Relaxed structures from a DFT study of these cases:
- bis(ethylbenzene)molybdenum adsorbed on amorphous TiO2 with 4.1 OH per nm²
- the reaction O-H* + Mo(PhEt)2 → O-Mo(PhEt)(PhEt·H)* (Mo(PhEt)2 = bis(ethylbenzene)molybdenum) on amorphous TiO2 with 4.1 OH per nm²
- the reaction Mo(PhEt)2 → Mo(PhEt)* + PhEt (Mo(PhEt)2 = bis(ethylbenzene)molybdenum) on amorphous TiO2 with 4.1 OH per nm²

They can include metastable forms and reference structures, such as a clean host or a free molecule. Learned potentials proposed many of the starting structures, and made any amorphous part.

A slab (C16H26MoO75Ti36), relaxed in r2SCAN+rVV10 with the first 47 atoms held:
154
Lattice="13 0 0 -6.5 11.2583 0 0 0 35" pbc="T T F"
O 7.145 3.862 6
O -3.152 5.491 6.403
O 4.19 3.112 6.476
O 3.922 0.177 6.751
Ti 8.773 4.061 6.781
O -2.293 8.465 6.923
O 9.6 2.466 7.042
Ti 5.65 3.967 7.07
Ti -2.344 6.75 7.476
Ti 3.905 1.723 7.724
O 5.365 5.664 7.66
Ti -2.189 10.043 7.885
O -0.652 6.258 7.987
Ti 9.406 1.253 8.396
O 8.118 4.448 8.43
O 4.618 8.38 8.356
O 4.009 11.092 8.418
O 5.609 2.754 8.466
O 7.615 0.843 8.588
O 2.293 1.978 8.579
O -0.467 9.516 8.633
O -3.709 9.711 8.83
Ti 5.281 6.845 9.042
O 4.681 0.531 9.054
O -3.212 6.684 9.059
O 7.301 7.459 9.077
O 1.489 4.777 9.332
O 6.505 10.214 9.358
Ti 4.756 9.804 9.48
Ti 6.247 1.338 9.596
Ti 8.244 5.801 9.605
Ti 0.102 5.889 9.558
Ti -5.104 9.102 9.731
O 9.808 2.031 9.946
O 3.756 6.204 9.909
Ti 1.299 1.832 10.098
Ti 0.307 9.35 10.187
O 2.165 9.78 10.227
O -0.526 1.768 10.281
O 6.402 5.481 10.282
O 0.693 7.411 10.531
Ti 2.87 4.807 10.566
O -1.097 5.112 10.661
O 4.293 3.589 10.766
O 5.373 8.192 10.752
O -0.17 11.157 10.923
O 1.778 0.325 10.963
O 6.79 2.572 11.078
Ti 10.986 1.414 11.191
O 8.902 5.042 11.158
O 1.81 3.071 11.327
O -1.387 8.984 11.277
O 4.409 10.737 11.271
Ti 5.813 4.253 11.439
O -4.393 8.762 11.445
Ti -2.452 4.961 11.836
Ti 2.679 10.05 11.969
O 10.71 3.066 12.149
O 1.982 5.431 12.136
O 8.797 0.715 12.171
Ti 1.516 7.326 12.304
Ti -2.824 8.604 12.334
O 4.714 5.596 12.388
Ti 5.076 7.516 12.355
O 3.188 8.125 12.417
O -2.453 6.776 12.539
O 0.915 9.353 12.463
Ti -0.721 10.44 12.635
Ti 2.177 0.146 12.725
Ti 7.513 1.825 12.66
O -2.684 10.636 12.741
O 6.813 7.005 13.034
O 11.943 1.209 13.089
Ti 1.887 3.509 13.174
O 6.363 3.925 13.333
O 5.494 9.027 13.417
O 6.298 0.747 13.487
O 2.211 1.725 13.549
O -5.548 10.401 13.64
O -2.222 4.754 13.801
Ti -1.437 3.019 13.868
O 0.504 6.862 13.915
Ti 5.429 10.827 13.895
O 0.283 3.697 13.974
H 0.284 5.922 14.013
Ti 7.346 8.413 13.981
O -1.181 9.159 13.982
O 8.417 2.604 14.134
O -3.772 8.201 14.085
O 3.508 10.502 14.06
Ti 4.821 4.959 14.198
O 3.284 4.054 14.256
Ti -2.932 6.444 14.428
O 4.442 6.69 14.737
H 7.129 0.36 15
Ti 7.52 4.149 15.042
O 8.519 5.625 15.047
H 3.986 1.691 15.143
Ti -0.34 8.24 15.259
O 10.836 2.415 15.388
O 1.422 8.885 15.358
O 7.88 0.345 15.625
O -1.658 6.857 15.559
O 5.894 4.579 15.717
O 6.741 8.274 15.7
Ti 2.717 10.051 15.654
O 5.797 11.084 15.671
H 2.178 0.13 15.841
Ti 9.102 1.87 15.786
H 6.199 10.28 16.044
C 4.039 1.216 16.115
Ti 5.073 7.623 16.164
H 0.953 3.477 16.434
C 3.007 0.327 16.513
O 8.205 3.186 16.548
O 3.969 8.983 16.522
H 5.853 2.24 16.737
H 10.833 0.312 16.823
O 9.861 0.362 16.846
H 3.042 4.803 16.751
H -3.809 8.425 16.945
O -0.767 9.007 16.879
C 5.091 1.524 17.011
H -0.474 1.635 17.249
H -1.62 8.759 17.246
H 5.624 5.669 17.255
C 1.459 3.467 17.393
C 2.645 4.222 17.572
O 5.239 6.504 17.588
H -5.461 10.205 17.653
C -3.495 11.005 17.81
Mo 3.107 2.033 18.029
H -1.588 3.726 18.016
C -4.081 8.579 17.992
H 8.126 7.869 18.227
C -4.548 10.018 18.223
C 5.105 0.952 18.303
C -0.367 1.95 18.289
C 0.939 2.668 18.45
H 10.52 2.32 18.607
H -3.218 8.345 18.623
C 4.064 0.079 18.702
C -1.535 2.86 18.679
C 3.343 4.173 18.803
H -0.369 1.049 18.91
H 4.256 4.74 18.918
H 5.895 1.208 18.996
H -4.795 10.165 19.278
C 1.654 2.619 19.677
H -1.427 3.221 19.704
H -2.44 10.922 19.703
C 2.853 3.359 19.855
H 1.291 1.98 20.473
H 3.402 3.287 20.784

A slab (C8H16MoO75Ti36), relaxed in r2SCAN+rVV10 with the first 47 atoms held:
136
Lattice="13 0 0 -6.5 11.2583 0 0 0 35" pbc="T T F"
O 7.145 3.862 6
O -3.152 5.491 6.403
O 4.19 3.112 6.476
O 3.922 0.177 6.751
Ti 8.773 4.061 6.781
O -2.293 8.465 6.923
O 9.6 2.466 7.042
Ti 5.65 3.967 7.069
Ti -2.344 6.75 7.475
Ti 3.905 1.723 7.724
O 5.365 5.664 7.66
Ti -2.189 10.043 7.885
O -0.652 6.258 7.987
Ti 9.406 1.253 8.396
O 8.118 4.448 8.43
O 4.618 8.38 8.356
O 4.009 11.092 8.418
O 5.609 2.754 8.466
O 7.615 0.843 8.588
O 2.293 1.978 8.579
O -0.467 9.516 8.633
O -3.709 9.711 8.83
Ti 5.281 6.845 9.042
O 4.681 0.531 9.054
O -3.212 6.684 9.059
O 7.301 7.459 9.077
O 1.489 4.777 9.332
O 6.505 10.214 9.357
Ti 4.756 9.804 9.48
Ti 6.247 1.338 9.596
Ti 8.244 5.801 9.605
Ti 0.101 5.889 9.558
Ti -5.105 9.102 9.731
O 9.809 2.031 9.945
O 3.756 6.204 9.909
Ti 1.299 1.832 10.098
Ti 0.307 9.35 10.187
O 2.165 9.78 10.227
O -0.526 1.768 10.281
O 6.402 5.481 10.282
O 0.693 7.411 10.531
Ti 2.87 4.807 10.566
O -1.097 5.112 10.661
O 4.293 3.589 10.766
O 5.373 8.192 10.752
O -0.17 11.157 10.923
O 1.778 0.325 10.963
O 6.791 2.554 11.065
Ti 10.983 1.442 11.214
O 8.91 5.076 11.165
O -1.386 8.97 11.216
O 1.808 3.074 11.341
O 4.431 10.717 11.324
Ti 5.827 4.229 11.415
O -4.426 8.764 11.519
Ti -2.461 4.994 11.872
Ti 2.638 10.148 11.952
O 10.701 3.103 12.135
O 1.934 5.502 12.083
O 8.786 0.75 12.154
O 4.66 5.514 12.334
Ti 1.512 7.301 12.28
Ti 5.028 7.411 12.326
O 3.132 8.104 12.349
Ti -2.75 8.56 12.354
O 0.94 9.342 12.428
O -2.387 6.757 12.623
Ti -0.768 10.45 12.584
Ti 2.151 0.123 12.703
Ti 7.47 1.867 12.703
O -2.681 10.675 12.734
O 6.82 6.958 12.764
O 11.803 1.222 13.117
Ti 1.754 3.411 13.193
O 6.364 3.86 13.296
O -5.748 10.382 13.353
O 6.319 0.724 13.485
O 1.998 1.655 13.613
Ti 7.436 8.425 13.567
O 5.398 8.801 13.648
O -1.211 9.073 13.847
Ti 5.355 10.774 13.809
Ti -1.565 3.041 13.918
O 0.13 3.767 13.907
O -2.485 4.709 13.883
O 0.535 6.882 13.854
H 0.248 5.96 13.955
O 3.45 10.462 13.992
O -3.768 8.197 14.061
O 8.382 2.558 14.211
O 3.162 3.994 14.183
Ti 4.746 4.804 14.151
Ti -3.013 6.467 14.577
O 4.471 6.552 14.594
H 7.134 0.32 14.999
Ti 7.455 4.057 15.145
O 8.315 5.665 15.206
Ti -0.375 8.264 15.217
O 7.098 8.158 15.415
O 1.438 8.8 15.366
O 10.781 2.403 15.468
O -1.543 6.855 15.537
O 5.806 11.082 15.546
Ti 2.719 9.983 15.619
O 7.851 0.266 15.662
O 5.733 4.303 15.679
Ti 5.263 7.803 15.675
H -6.259 11.115 15.789
Ti 9.083 1.81 15.86
H -4.423 10.088 15.875
O 4.06 8.949 16.343
H 2.308 0.431 16.634
O 8.191 3.127 16.628
O -0.811 9.344 16.64
H 5.552 5.558 16.703
H -2.919 10.475 16.679
C -3.999 10.618 16.732
O 9.862 0.257 16.839
H 10.833 0.227 16.863
Mo 7.851 6.936 16.943
H -0.24 10.065 16.922
O 5.69 6.501 16.969
H -2.49 8.379 17.331
H -2.397 5.914 17.589
C -3.3 7.868 17.826
C -3.242 6.453 17.999
C -4.584 10.084 18.037
H -5.65 10.331 18.101
C -4.448 8.599 18.252
C 8.722 5.747 18.664
H 8.754 4.672 18.764
C 7.515 7.894 18.925
H -4.106 10.595 18.881
C 7.601 6.484 19.111
H 6.612 8.419 19.21
H 6.743 5.956 19.507

A slab (C8H16MoO75Ti36, net moment 2 μB), relaxed in r2SCAN+rVV10 with the first 47 atoms held:
136
Lattice="13 0 0 -6.5 11.2583 0 0 0 35" pbc="T T F"
O 7.145 3.862 6
O -3.152 5.491 6.403
O 4.19 3.112 6.476
O 3.922 0.177 6.751
Ti 8.773 4.061 6.781
O -2.293 8.465 6.923
O 9.6 2.466 7.042
Ti 5.65 3.967 7.069
Ti -2.344 6.75 7.476
Ti 3.905 1.723 7.724
O 5.365 5.664 7.66
Ti -2.189 10.043 7.885
O -0.652 6.258 7.987
Ti 9.406 1.253 8.396
O 8.118 4.448 8.43
O 4.618 8.38 8.356
O 4.009 11.092 8.418
O 5.609 2.754 8.466
O 7.615 0.843 8.588
O 2.293 1.978 8.579
O -0.467 9.516 8.633
O -3.709 9.711 8.83
Ti 5.281 6.845 9.042
O 4.681 0.531 9.054
O -3.212 6.684 9.059
O 7.301 7.459 9.077
O 1.489 4.777 9.332
O 6.505 10.214 9.358
Ti 4.756 9.804 9.48
Ti 6.247 1.338 9.596
Ti 8.244 5.801 9.605
Ti 0.102 5.889 9.558
Ti -5.104 9.102 9.731
O 9.808 2.031 9.945
O 3.756 6.204 9.909
Ti 1.299 1.832 10.098
Ti 0.307 9.35 10.187
O 2.165 9.78 10.227
O -0.526 1.768 10.281
O 6.402 5.481 10.282
O 0.693 7.411 10.531
Ti 2.87 4.807 10.566
O -1.097 5.112 10.661
O 4.293 3.589 10.766
O 5.373 8.192 10.752
O -0.17 11.157 10.923
O 1.778 0.325 10.963
O 6.793 2.56 11.055
Ti 10.978 1.446 11.216
O 8.903 5.079 11.166
O -1.416 8.963 11.19
O 1.812 3.071 11.341
Ti 5.832 4.223 11.41
O 4.469 10.735 11.356
O -4.431 8.762 11.518
Ti -2.464 5.001 11.866
Ti 2.63 10.153 11.964
O 10.681 3.117 12.14
O 1.931 5.498 12.083
O 8.791 0.77 12.151
O 4.667 5.512 12.336
Ti 1.503 7.308 12.284
Ti 5.007 7.403 12.314
O 3.134 8.082 12.347
Ti -2.737 8.577 12.332
O 0.909 9.321 12.409
O -2.401 6.765 12.62
Ti -0.734 10.485 12.605
Ti 2.15 0.123 12.704
Ti 7.505 1.902 12.702
O -2.69 10.674 12.735
O 6.823 6.958 12.777
O 11.807 1.259 13.114
Ti 1.752 3.414 13.189
O 6.381 3.879 13.299
O -5.756 10.365 13.322
O 6.362 0.74 13.5
O 1.972 1.654 13.615
Ti 7.432 8.423 13.562
O 5.38 8.775 13.652
Ti 5.323 10.771 13.714
O -1.23 9.067 13.82
Ti -1.562 3.052 13.916
O 0.131 3.788 13.902
O -2.483 4.73 13.879
O 0.539 6.881 13.87
H 0.26 5.955 13.97
O 3.42 10.457 13.981
Ti 4.75 4.804 14.149
O -3.78 8.19 14.056
O 8.408 2.587 14.23
O 3.178 3.971 14.171
Ti -3.015 6.475 14.562
O 4.433 6.543 14.6
H 7.15 0.365 15.004
Ti 7.466 4.07 15.15
Ti -0.387 8.281 15.193
O 8.344 5.671 15.254
O 1.408 8.842 15.347
O 7.078 8.197 15.428
O 10.799 2.436 15.482
O -1.565 6.869 15.532
O 5.762 11.046 15.478
Ti 5.226 7.839 15.625
Ti 2.705 10.012 15.611
O 7.858 0.305 15.679
O 5.746 4.32 15.683
H -6.301 11.15 15.685
H -4.361 10.126 15.809
Ti 9.102 1.84 15.875
O 4.018 8.939 16.342
H 2.274 0.494 16.529
O 8.197 3.159 16.641
O -0.83 9.372 16.61
H 5.568 5.601 16.667
H -2.915 10.588 16.679
C -4 10.692 16.67
H 10.865 0.234 16.79
O 9.893 0.277 16.821
O 5.709 6.547 16.921
H -0.245 10.082 16.893
Mo 7.847 6.999 16.97
H -2.504 8.497 17.301
H -2.379 6.037 17.628
C -3.312 7.986 17.8
C -3.231 6.575 18.02
C -4.637 10.177 17.958
H -5.712 10.389 17.958
C -4.461 8.706 18.236
C 8.76 5.886 18.741
H -4.223 10.728 18.811
H 8.802 4.812 18.852
C 7.498 8.006 18.911
C 7.61 6.599 19.143
H 6.591 8.527 19.187
H 6.768 6.067 19.565

A slab (C16H26MoO75Ti36, net moment 2 μB), relaxed in r2SCAN+rVV10 with the first 47 atoms held:
154
Lattice="13 0 0 -6.5 11.2583 0 0 0 35" pbc="T T F"
O 7.145 3.862 6
O -3.152 5.491 6.403
O 4.19 3.112 6.476
O 3.922 0.177 6.751
Ti 8.773 4.061 6.781
O -2.293 8.465 6.923
O 9.6 2.466 7.042
Ti 5.65 3.967 7.07
Ti -2.344 6.75 7.476
Ti 3.905 1.723 7.724
O 5.365 5.664 7.66
Ti -2.189 10.043 7.885
O -0.652 6.258 7.987
Ti 9.406 1.253 8.396
O 8.118 4.448 8.43
O 4.618 8.38 8.356
O 4.009 11.092 8.418
O 5.609 2.754 8.466
O 7.615 0.843 8.588
O 2.293 1.978 8.579
O -0.467 9.516 8.633
O -3.709 9.711 8.83
Ti 5.281 6.845 9.042
O 4.681 0.531 9.054
O -3.212 6.684 9.059
O 7.301 7.459 9.077
O 1.489 4.777 9.332
O 6.505 10.214 9.358
Ti 4.756 9.804 9.48
Ti 6.247 1.338 9.596
Ti 8.244 5.801 9.605
Ti 0.102 5.889 9.558
Ti -5.104 9.102 9.731
O 9.808 2.031 9.946
O 3.756 6.204 9.909
Ti 1.299 1.832 10.098
Ti 0.307 9.35 10.187
O 2.165 9.78 10.227
O -0.526 1.768 10.281
O 6.402 5.481 10.282
O 0.693 7.411 10.531
Ti 2.87 4.807 10.566
O -1.097 5.112 10.661
O 4.293 3.589 10.766
O 5.373 8.192 10.752
O -0.17 11.157 10.923
O 1.778 0.325 10.963
O 6.768 2.572 11.078
Ti 10.982 1.415 11.189
O 8.895 5.033 11.155
O 1.81 3.084 11.338
O -1.369 8.948 11.271
O 4.397 10.712 11.286
Ti 5.812 4.249 11.435
O -4.4 8.806 11.444
Ti -2.463 4.971 11.836
Ti 2.643 10.136 11.951
O 10.726 3.058 12.124
O 1.959 5.505 12.101
O 8.79 0.715 12.16
Ti 1.516 7.309 12.287
O 3.142 8.099 12.349
O 4.692 5.589 12.378
Ti 5.071 7.504 12.35
Ti -2.836 8.63 12.379
O 0.958 9.296 12.455
O -2.461 6.76 12.57
Ti -0.803 10.342 12.593
Ti 2.109 0.092 12.736
Ti 7.434 1.814 12.68
O -2.74 10.65 12.812
O 6.796 6.996 13.013
O 11.897 1.178 13.103
Ti 1.837 3.419 13.19
O 6.33 3.895 13.331
O 6.286 0.73 13.48
O 5.425 8.977 13.477
O 2.078 1.673 13.592
O -5.62 10.346 13.655
O -2.335 4.696 13.799
Ti -1.483 3.004 13.866
O 0.214 3.732 13.918
H 0.26 5.905 13.941
O 0.514 6.842 13.881
Ti 5.393 10.8 13.921
Ti 7.308 8.377 14.02
O 8.37 2.577 14.149
O -3.816 8.167 14.119
O -1.164 9.156 14.096
O 3.457 10.483 14.053
O 3.236 4.035 14.212
Ti 4.773 4.941 14.186
Ti -2.996 6.401 14.423
O 4.399 6.668 14.723
H 7.121 0.341 14.948
Ti 7.46 4.111 15.062
O 8.436 5.592 15.055
H 4.823 1.638 15.309
Ti -0.336 8.14 15.285
O 10.791 2.387 15.39
O 1.388 8.853 15.434
O -1.675 6.75 15.515
H -2.309 10.491 15.504
O 7.827 0.322 15.631
O 5.813 4.526 15.717
O 6.716 8.207 15.74
Ti 2.685 10.04 15.656
O 5.746 11.093 15.692
Ti 9.065 1.853 15.786
C 3.999 1.349 15.95
C -2.864 11.244 16.049
H 6.204 10.335 16.092
Ti 5.019 7.598 16.162
H 0.821 4.103 16.526
O 3.948 8.987 16.51
O 8.167 3.161 16.569
C 3.307 2.325 16.709
H 3.621 3.359 16.661
H 10.78 0.306 16.847
O 9.806 0.343 16.859
C -3.924 10.862 16.906
O -0.801 8.686 17.006
H -4.188 9.815 17
H -0.322 2.87 17.05
H 5.428 5.632 17.31
H -1.581 8.214 17.314
C 0.376 3.631 17.404
C 1.87 0.588 17.646
C 2.223 1.961 17.554
O 5.081 6.494 17.602
H 6.986 1.63 17.9
H -0.191 4.39 17.946
H 5.971 3.814 18.114
H 0.135 10.411 18.136
Mo 4.094 0.785 18.161
H 1.068 0.292 18.311
C 1.457 3.018 18.296
C 6.267 1.244 18.611
H 2.149 3.798 18.627
C -0.416 11.106 18.753
H 1.007 2.58 19.191
C 5.688 3.642 19.155
C 5.464 2.17 19.334
H 4.76 4.189 19.34
C -1.409 10.609 19.633
H -1.574 9.543 19.703
H 7.741 3.666 19.849
H 6.931 5.236 19.911
C 6.796 4.165 20.069
C 4.465 1.658 20.21
C 4.276 0.255 20.361
H 3.814 2.349 20.733
H -3.01 11.142 21.005
H 6.556 3.999 21.121

A slab (C16H26MoO75Ti36), relaxed in r2SCAN+rVV10 with the first 47 atoms held:
154
Lattice="13 0 0 -6.5 11.2583 0 0 0 35" pbc="T T F"
O 7.145 3.862 6
O -3.152 5.491 6.403
O 4.19 3.112 6.476
O 3.922 0.177 6.751
Ti 8.773 4.061 6.781
O -2.293 8.465 6.923
O 9.6 2.466 7.042
Ti 5.65 3.967 7.07
Ti -2.344 6.75 7.476
Ti 3.905 1.723 7.724
O 5.365 5.664 7.66
Ti -2.189 10.043 7.885
O -0.652 6.258 7.987
Ti 9.406 1.253 8.396
O 8.118 4.448 8.43
O 4.618 8.38 8.356
O 4.009 11.092 8.418
O 5.609 2.754 8.466
O 7.615 0.843 8.588
O 2.293 1.978 8.579
O -0.467 9.516 8.633
O -3.709 9.711 8.83
Ti 5.281 6.845 9.042
O 4.681 0.531 9.054
O -3.212 6.684 9.059
O 7.301 7.459 9.077
O 1.489 4.777 9.332
O 6.505 10.214 9.358
Ti 4.756 9.804 9.48
Ti 6.247 1.338 9.596
Ti 8.244 5.801 9.605
Ti 0.102 5.889 9.558
Ti -5.104 9.102 9.731
O 9.808 2.031 9.946
O 3.756 6.204 9.909
Ti 1.299 1.832 10.098
Ti 0.307 9.35 10.187
O 2.165 9.78 10.227
O -0.526 1.768 10.281
O 6.402 5.481 10.282
O 0.693 7.411 10.531
Ti 2.87 4.807 10.566
O -1.097 5.112 10.661
O 4.293 3.589 10.766
O 5.373 8.192 10.752
O -0.17 11.157 10.923
O 1.778 0.325 10.963
O 6.787 2.583 11.077
Ti 10.99 1.415 11.186
O 8.897 5.036 11.155
O 1.807 3.075 11.313
O 4.403 10.734 11.26
Ti 5.806 4.264 11.447
O -4.436 8.739 11.439
O -1.339 8.968 11.361
Ti -2.453 4.95 11.824
Ti 2.688 10.083 11.954
O 10.701 3.056 12.147
O 8.801 0.71 12.176
O 2.016 5.409 12.151
Ti 1.555 7.333 12.299
Ti -2.877 8.583 12.295
O 4.731 5.624 12.398
Ti 5.104 7.538 12.373
O 3.21 8.167 12.42
O -2.46 6.772 12.508
O 0.955 9.366 12.482
Ti 2.216 0.165 12.73
Ti 7.493 1.826 12.654
Ti -0.699 10.396 12.686
O -2.677 10.556 12.774
O 6.845 7.033 13.024
O 11.971 1.213 13.072
Ti 1.917 3.543 13.161
O 6.354 3.936 13.341
O 5.541 9.057 13.439
O 6.279 0.77 13.47
O 2.3 1.753 13.507
O -5.508 10.435 13.664
Ti -1.416 3.02 13.847
O -2.192 4.759 13.779
O 0.304 3.699 13.931
O 0.501 6.843 13.91
Ti 5.494 10.865 13.938
H 0.279 5.903 14.011
O -3.719 8.231 14.049
Ti 7.374 8.436 13.983
O 8.396 2.599 14.129
O 3.575 10.549 14.076
Ti 4.824 4.989 14.219
O 3.281 4.101 14.291
O -0.991 9.373 14.258
Ti -2.929 6.437 14.399
O 4.496 6.739 14.732
H 7.167 0.329 14.983
Ti 7.509 4.148 15.044
O 8.517 5.617 15.014
H 4.274 0.239 15.24
Ti -0.18 8.16 15.286
O 10.831 2.432 15.355
O 1.55 8.857 15.377
O -1.673 6.877 15.514
O 7.898 0.329 15.631
O 5.893 4.587 15.736
O 6.836 8.247 15.705
Ti 2.805 10.073 15.663
O 5.866 11.219 15.695
Ti 9.113 1.881 15.769
C 3.535 0.303 16.028
H 3.463 2.471 16.012
H 6.458 10.581 16.121
Ti 5.143 7.658 16.166
H 0.425 3.435 16.312
H -3.087 9.416 16.288
C 3.08 1.571 16.478
O 8.225 3.193 16.546
O 4.082 9.053 16.524
C -3.45 10.376 16.631
H 10.866 0.383 16.835
O 9.891 0.402 16.85
O -0.431 8.463 17.109
H 5.595 5.705 17.316
C 0.331 3.384 17.396
H -1.171 7.931 17.419
C 2.157 1.677 17.552
H 6.54 1.928 17.601
H -0.438 2.644 17.625
O 5.246 6.566 17.61
C -4.372 10.462 17.704
H 0.26 10.691 17.723
H 2.419 3.775 17.785
H -0.01 4.357 17.754
C 1.672 3.015 18.03
C 1.694 0.477 18.165
H 4.998 3.849 18.16
H -4.721 9.559 18.188
Mo 3.962 0.462 18.257
C 6.033 1.372 18.381
C -0.321 11.223 18.461
H 1.013 0.542 19.006
H 1.578 2.994 19.121
C 5.101 3.569 19.212
C 5.203 2.075 19.301
H 7.236 3.944 19.25
C -1.022 10.493 19.449
H -0.942 9.416 19.46
H 4.2 3.912 19.727
H 6.245 5.328 19.73
C 6.342 4.245 19.8
C 4.506 1.33 20.289
C -1.869 11.173 20.361
H 6.476 3.97 20.848
H 3.834 1.846 20.964
H -2.44 10.618 21.093

A slab (C16H26MoO75Ti36), relaxed in r2SCAN+rVV10 with the first 47 atoms held:
154
Lattice="13 0 0 -6.5 11.2583 0 0 0 35" pbc="T T F"
O 7.145 3.862 6
O -3.152 5.491 6.403
O 4.19 3.112 6.476
O 3.922 0.177 6.751
Ti 8.773 4.061 6.781
O -2.293 8.465 6.923
O 9.6 2.466 7.042
Ti 5.65 3.967 7.07
Ti -2.344 6.75 7.476
Ti 3.905 1.723 7.724
O 5.365 5.664 7.66
Ti -2.189 10.043 7.885
O -0.652 6.258 7.987
Ti 9.406 1.253 8.396
O 8.118 4.448 8.43
O 4.618 8.38 8.356
O 4.009 11.092 8.418
O 5.609 2.754 8.466
O 7.615 0.843 8.588
O 2.293 1.978 8.579
O -0.467 9.516 8.633
O -3.709 9.711 8.83
Ti 5.281 6.845 9.042
O 4.681 0.531 9.054
O -3.212 6.684 9.059
O 7.301 7.459 9.077
O 1.489 4.777 9.332
O 6.505 10.214 9.358
Ti 4.756 9.804 9.48
Ti 6.247 1.338 9.596
Ti 8.244 5.801 9.605
Ti 0.102 5.889 9.558
Ti -5.104 9.102 9.731
O 9.808 2.031 9.946
O 3.756 6.204 9.909
Ti 1.299 1.832 10.098
Ti 0.307 9.35 10.187
O 2.165 9.78 10.227
O -0.526 1.768 10.281
O 6.402 5.481 10.282
O 0.693 7.411 10.531
Ti 2.87 4.807 10.566
O -1.097 5.112 10.661
O 4.293 3.589 10.766
O 5.373 8.192 10.752
O -0.17 11.157 10.923
O 1.778 0.325 10.963
O 6.785 2.568 11.08
Ti 10.989 1.417 11.194
O 8.913 5.047 11.159
O 1.812 3.071 11.319
O -1.374 8.981 11.287
O 4.402 10.738 11.266
Ti 5.809 4.257 11.444
O -4.393 8.748 11.435
Ti -2.442 4.956 11.841
Ti 2.685 10.056 11.965
O 1.992 5.424 12.14
O 8.79 0.714 12.179
O 10.716 3.064 12.163
Ti 1.529 7.333 12.298
Ti -2.835 8.592 12.318
O 4.717 5.602 12.389
Ti 5.078 7.518 12.36
O 3.197 8.146 12.417
O -2.434 6.773 12.542
O 0.922 9.37 12.488
Ti -0.714 10.448 12.615
Ti 2.175 0.138 12.733
Ti 7.503 1.827 12.666
O -2.683 10.604 12.762
O 6.817 6.996 13.017
O 11.945 1.197 13.093
Ti 1.903 3.509 13.169
O 6.368 3.927 13.334
O 6.287 0.744 13.491
O 2.221 1.717 13.53
O 5.5 9.014 13.452
O -5.552 10.386 13.647
O -2.186 4.765 13.811
Ti -1.411 3.014 13.874
O 0.505 6.87 13.927
Ti 5.463 10.827 13.93
O 0.301 3.698 13.961
Ti 7.333 8.383 13.998
O -1.16 9.153 14.01
O 8.405 2.596 14.138
H 0.33 5.924 14.059
O -3.765 8.185 14.064
O 3.524 10.506 14.072
O 3.306 4.038 14.242
Ti 4.821 4.966 14.207
Ti -2.915 6.44 14.431
O 4.423 6.699 14.726
H 7.133 0.353 15.027
Ti 7.518 4.155 15.047
O 8.539 5.626 15.02
Ti -0.328 8.206 15.213
H -3.1 10.003 15.221
O 10.831 2.423 15.382
O 1.429 8.853 15.459
H 4.139 1.091 15.616
O -1.648 6.903 15.59
O 7.878 0.338 15.659
O 5.908 4.611 15.72
O 6.76 8.153 15.706
Ti 2.741 10.051 15.659
O 5.833 11.154 15.688
Ti 9.111 1.88 15.781
C -3.358 10.498 16.147
H 6.477 10.573 16.118
Ti 5.059 7.602 16.173
C 3.601 0.554 16.391
O 8.236 3.209 16.543
H 2.301 3.358 16.478
O 3.986 9.002 16.524
H 10.861 0.337 16.813
O 9.886 0.367 16.838
O -0.715 9.175 16.914
H -4.202 8.693 17.042
C -3.935 9.728 17.201
H 4.655 2.866 17.272
H 5.462 5.647 17.395
H 0.112 9.126 17.421
C 2.613 3.532 17.508
H 2.904 4.58 17.603
O 5.098 6.519 17.625
C 3.419 1.174 17.673
C 3.781 2.614 17.88
Mo -2.023 10.469 17.924
H 6.947 1.839 18.067
H 1.754 3.349 18.159
C -4.165 10.357 18.47
H 2.007 10.723 18.631
C 2.708 0.448 18.671
H 4.057 2.781 18.926
C 6.927 1.62 19.137
C 1.061 10.429 19.075
H 1.599 8.347 19.186
H 9.096 1.531 19.306
H -4.587 9.78 19.282
C 6.612 0.163 19.353
C 0.828 9.084 19.379
H 2.577 0.898 19.648
H 6.113 2.217 19.552
H 8.407 3.126 19.581
C 8.253 2.06 19.754
C -0.4 8.699 19.916
C -1.099 11.037 19.99
H -0.607 7.654 20.112
C -1.37 9.662 20.217
H 4.782 0.54 20.443
H -2.269 9.373 20.746
H 8.269 1.874 20.83
